Relaxed structures: R-3m NaYS2(0001) on Ibam Ba2ZnAs2(010)

10 cells of NaYS2(0001) on 3 of Ba2ZnAs2(010), with [1-100] along [100]; the film is strained by +0.4% and −0.8% in the plane and +0.2% along its normal. The learned potential PET-MAD placed the film on the substrate, for up to three pairs of terminations. DFT then relaxed up to 6 Å on each side of the interface, with the rest of the substrate held and the rest of the film rigid, and the same atoms of each slab alone.

The interface (48 As, 48 Ba, 30 Na, 60 S, 30 Y and 24 Zn atoms), relaxed in r2SCAN+rVV10:
240
Lattice="0 6.8807 0 -19.6289 0 0 0 0 60.48" pbc="T T F"
Ba -16.357 1.462 7.91
Ba -9.814 1.462 7.91
Ba -3.271 1.462 7.91
Ba -13.088 5.43 7.908
Ba -6.545 5.43 7.908
Ba -0.002 5.43 7.908
As -13.086 2.061 8.359
As -6.543 2.061 8.359
As 0 2.061 8.359
As -16.361 4.833 8.358
As -9.819 4.833 8.358
As -3.276 4.833 8.358
Zn -17.99 3.448 9.804
Zn -14.721 3.45 9.805
Zn -11.447 3.448 9.804
Zn -8.178 3.45 9.805
Zn -4.904 3.448 9.804
Zn -1.635 3.45 9.805
As -16.357 2.05 11.19
As -9.814 2.05 11.19
As -3.271 2.05 11.19
As -13.086 4.838 11.191
As -6.543 4.838 11.191
As 0 4.838 11.191
Ba -13.086 1.338 11.647
Ba -6.543 1.338 11.647
Ba 0 1.338 11.647
Ba -16.358 5.554 11.649
Ba -9.816 5.554 11.649
Ba -3.273 5.554 11.649
Ba -16.357 2.097 14.593
Ba -9.814 2.097 14.593
Ba -3.272 2.097 14.593
Ba -13.086 4.784 14.593
Ba -6.543 4.784 14.593
Ba 0 4.784 14.593
As -13.086 1.385 15.016
As -6.543 1.385 15.016
As 0 1.385 15.016
As -16.357 5.495 15.016
As -9.814 5.495 15.016
As -3.272 5.495 15.016
Zn -17.993 0 16.462
Zn -14.722 0 16.462
Zn -11.45 0 16.462
Zn -8.179 0 16.462
Zn -4.907 0 16.462
Zn -1.636 0 16.462
As -16.357 1.385 17.907
As -9.814 1.385 17.907
As -3.272 1.385 17.907
As -13.086 5.495 17.907
As -6.543 5.495 17.907
As 0 5.495 17.907
Ba -13.086 2.097 18.331
Ba -6.543 2.097 18.331
Ba 0 2.097 18.331
Ba -16.357 4.784 18.331
Ba -9.814 4.784 18.331
Ba -3.272 4.784 18.331
Ba -16.357 1.343 21.311
Ba -9.814 1.343 21.311
Ba -3.272 1.343 21.311
Ba -13.086 5.537 21.311
Ba -6.543 5.537 21.311
Ba 0 5.537 21.311
As -13.086 2.055 21.735
As -6.543 2.055 21.735
As 0 2.055 21.735
As -16.357 4.826 21.735
As -9.814 4.826 21.735
As -3.272 4.826 21.735
Zn -17.993 3.44 23.18
Zn -14.722 3.44 23.18
Zn -11.45 3.44 23.18
Zn -8.179 3.44 23.18
Zn -4.907 3.44 23.18
Zn -1.636 3.44 23.18
As -16.357 2.055 24.625
As -9.814 2.055 24.625
As -3.272 2.055 24.625
As -13.086 4.826 24.625
As -6.543 4.826 24.625
As 0 4.826 24.625
Ba -13.086 1.343 25.049
Ba -6.543 1.343 25.049
Ba 0 1.343 25.049
Ba -16.357 5.537 25.049
Ba -9.814 5.537 25.049
Ba -3.272 5.537 25.049
Ba -16.351 2.105 27.964
Ba -3.299 2.096 27.982
Ba -13.072 4.806 28.029
Ba -6.567 4.822 28.047
Ba -0.014 4.789 27.971
Ba -9.818 2.031 28.056
As -16.364 5.525 28.378
As -3.288 5.518 28.401
As -13.064 1.441 28.5
As -6.58 1.446 28.517
As -0.014 1.473 28.454
As -9.819 5.441 28.522
Zn -18.041 0.065 29.822
Zn -1.605 0.063 29.844
Zn -14.726 0.039 29.856
Zn -4.919 0.044 29.896
Zn -11.483 6.872 29.979
Zn -8.172 6.876 30.001
As -19.625 5.446 31.144
As -16.401 1.411 31.209
As -3.238 1.392 31.258
As -13.186 5.51 31.306
As -6.472 5.545 31.362
As -9.842 1.249 31.457
Ba -16.439 4.653 31.542
Ba -3.189 4.641 31.568
Ba -9.849 4.53 31.741
Ba -13.219 2.231 31.874
Ba -6.457 2.261 31.87
Ba -19.612 2.178 32.007
Na -4.181 0.009 33.585
Na -15.797 0.078 33.62
Na -11.824 6.634 33.599
Na -8.062 6.707 33.576
Na -0.187 6.343 33.735
S -15.874 4.418 34.936
S -4.063 4.404 34.947
S -13.818 1.005 35.026
S -6.103 1.016 35.03
S -11.872 4.334 35.025
S -8.066 4.356 35.001
S -17.899 0.916 35.055
S -2.07 0.898 35.082
S -0.168 4.217 35.124
S -9.971 0.919 35.192
Y -15.867 2.126 36.502
Y -4.072 2.119 36.514
Y -13.876 5.51 36.497
Y -6.062 5.51 36.494
Y -11.905 2.111 36.611
Y -8.034 2.12 36.597
Y -17.82 5.48 36.563
Y -9.968 5.51 36.618
Y -2.133 5.479 36.582
Y -0.167 2.035 36.653
S -13.927 3.26 38.048
S -6.023 3.264 38.047
S -15.845 6.697 38.003
S -4.107 6.691 38.022
S -17.788 3.215 38.094
S -2.155 3.212 38.113
S -0.153 6.613 38.116
S -11.971 6.665 38.09
S -7.969 6.673 38.082
S -9.967 3.241 38.156
Na -17.823 0.94 39.854
Na -13.898 0.94 39.854
Na -9.972 0.94 39.854
Na -6.046 0.94 39.854
Na -2.12 0.94 39.854
Na -15.861 4.38 39.854
Na -11.935 4.38 39.854
Na -8.009 4.38 39.854
Na -4.083 4.38 39.854
Na -0.158 4.38 39.854
S -15.861 2.083 41.62
S -11.935 2.083 41.62
S -8.009 2.083 41.62
S -4.083 2.083 41.62
S -0.158 2.083 41.62
S -17.823 5.523 41.62
S -13.898 5.523 41.62
S -9.972 5.523 41.62
S -6.046 5.523 41.62
S -2.12 5.523 41.62
Y -17.823 3.233 43.139
Y -13.898 3.233 43.139
Y -9.972 3.233 43.139
Y -6.046 3.233 43.139
Y -2.12 3.233 43.139
Y -15.861 6.674 43.139
Y -11.935 6.674 43.139
Y -8.009 6.674 43.139
Y -4.083 6.674 43.139
Y -0.158 6.674 43.139
S -17.823 0.944 44.659
S -13.898 0.944 44.659
S -9.972 0.944 44.659
S -6.046 0.944 44.659
S -2.12 0.944 44.659
S -15.861 4.384 44.659
S -11.935 4.384 44.659
S -8.009 4.384 44.659
S -4.083 4.384 44.659
S -0.158 4.384 44.659
Na -15.861 2.087 46.425
Na -11.935 2.087 46.425
Na -8.009 2.087 46.425
Na -4.083 2.087 46.425
Na -0.158 2.087 46.425
Na -17.823 5.527 46.425
Na -13.898 5.527 46.425
Na -9.972 5.527 46.425
Na -6.046 5.527 46.425
Na -2.12 5.527 46.425
S -17.825 3.261 48.203
S -13.899 3.261 48.203
S -9.973 3.261 48.203
S -6.047 3.261 48.203
S -2.122 3.261 48.203
S -15.862 6.649 48.204
S -11.936 6.649 48.204
S -8.011 6.649 48.204
S -4.085 6.649 48.204
S -0.159 6.649 48.204
Y -17.827 0.967 49.68
Y -13.901 0.967 49.68
Y -9.975 0.967 49.68
Y -6.049 0.967 49.68
Y -2.123 0.967 49.68
Y -15.863 4.361 49.752
Y -11.937 4.361 49.752
Y -8.011 4.361 49.752
Y -4.085 4.361 49.752
Y -0.16 4.361 49.752
S -15.862 2.085 51.207
S -11.936 2.085 51.207
S -8.011 2.085 51.207
S -4.085 2.085 51.207
S -0.159 2.085 51.207
S -17.824 5.56 51.264
S -13.898 5.56 51.264
S -9.973 5.56 51.264
S -6.047 5.56 51.264
S -2.121 5.56 51.264
Na -15.862 6.727 52.616
Na -11.936 6.727 52.616
Na -8.01 6.727 52.616
Na -4.084 6.727 52.616
Na -0.159 6.727 52.616

The strained slab of R-3m NaYS2(0001) alone (30 Na, 60 S and 30 Y atoms), relaxed in r2SCAN+rVV10:
120
Lattice="0 6.8807 0 -19.6289 0 0 0 0 32" pbc="T T F"
Na -15.865 6.613 6.526
Na -11.939 6.612 6.526
Na -8.012 6.613 6.526
Na -4.088 6.612 6.526
Na -0.162 6.612 6.526
S -17.828 0.906 7.873
S -13.902 0.906 7.874
S -9.977 0.906 7.873
S -6.05 0.906 7.874
S -2.125 0.906 7.873
S -15.864 4.374 7.938
S -11.938 4.375 7.938
S -8.012 4.376 7.937
S -4.087 4.375 7.937
S -0.161 4.375 7.937
Y -15.864 2.096 9.387
Y -11.938 2.097 9.388
Y -8.012 2.097 9.385
Y -4.086 2.097 9.387
Y -0.161 2.096 9.387
Y -17.827 5.49 9.459
Y -13.901 5.49 9.46
Y -9.976 5.49 9.46
Y -6.05 5.491 9.462
Y -2.124 5.49 9.458
S -17.828 3.2 10.938
S -13.902 3.2 10.938
S -9.976 3.2 10.938
S -6.051 3.2 10.938
S -2.124 3.2 10.938
S -15.866 6.694 10.937
S -11.939 6.694 10.937
S -8.014 6.694 10.938
S -4.087 6.694 10.938
S -0.162 6.694 10.936
Na -17.828 0.935 12.712
Na -13.903 0.935 12.712
Na -9.977 0.935 12.712
Na -6.051 0.935 12.712
Na -2.125 0.935 12.712
Na -15.866 4.376 12.712
Na -11.94 4.376 12.712
Na -8.014 4.376 12.712
Na -4.088 4.376 12.712
Na -0.163 4.376 12.712
S -15.866 2.078 14.477
S -11.94 2.078 14.477
S -8.014 2.078 14.477
S -4.088 2.078 14.477
S -0.162 2.078 14.477
S -17.828 5.518 14.477
S -13.903 5.518 14.477
S -9.977 5.518 14.477
S -6.051 5.518 14.477
S -2.125 5.518 14.477
Y -17.828 3.229 15.997
Y -13.903 3.229 15.997
Y -9.977 3.229 15.997
Y -6.051 3.229 15.997
Y -2.125 3.229 15.997
Y -15.866 6.669 15.997
Y -11.94 6.669 15.997
Y -8.014 6.669 15.997
Y -4.088 6.669 15.997
Y -0.163 6.669 15.997
S -17.828 0.939 17.517
S -13.903 0.939 17.517
S -9.977 0.939 17.517
S -6.051 0.939 17.517
S -2.125 0.939 17.517
S -15.866 4.38 17.517
S -11.94 4.38 17.517
S -8.014 4.38 17.517
S -4.088 4.38 17.517
S -0.162 4.38 17.517
Na -15.866 2.082 19.283
Na -11.94 2.082 19.283
Na -8.014 2.082 19.283
Na -4.088 2.082 19.283
Na -0.163 2.082 19.283
Na -17.828 5.522 19.283
Na -13.903 5.522 19.283
Na -9.977 5.522 19.283
Na -6.051 5.522 19.283
Na -2.125 5.522 19.283
S -17.829 3.257 21.061
S -13.904 3.257 21.061
S -9.978 3.257 21.061
S -6.052 3.257 21.061
S -2.126 3.257 21.061
S -15.867 6.645 21.062
S -11.941 6.645 21.062
S -8.015 6.645 21.062
S -4.09 6.645 21.062
S -0.164 6.645 21.062
Y -17.831 0.963 22.538
Y -13.906 0.963 22.538
Y -9.98 0.963 22.538
Y -6.054 0.963 22.538
Y -2.128 0.963 22.538
Y -15.868 4.356 22.61
Y -11.942 4.356 22.61
Y -8.016 4.356 22.61
Y -4.09 4.356 22.61
Y -0.165 4.356 22.61
S -15.867 2.08 24.065
S -11.941 2.08 24.065
S -8.015 2.08 24.065
S -4.09 2.08 24.065
S -0.164 2.08 24.065
S -17.829 5.555 24.122
S -13.903 5.555 24.122
S -9.977 5.555 24.122
S -6.052 5.555 24.122
S -2.126 5.555 24.122
Na -15.867 6.723 25.474
Na -11.941 6.723 25.474
Na -8.015 6.723 25.474
Na -4.089 6.723 25.474
Na -0.164 6.723 25.474
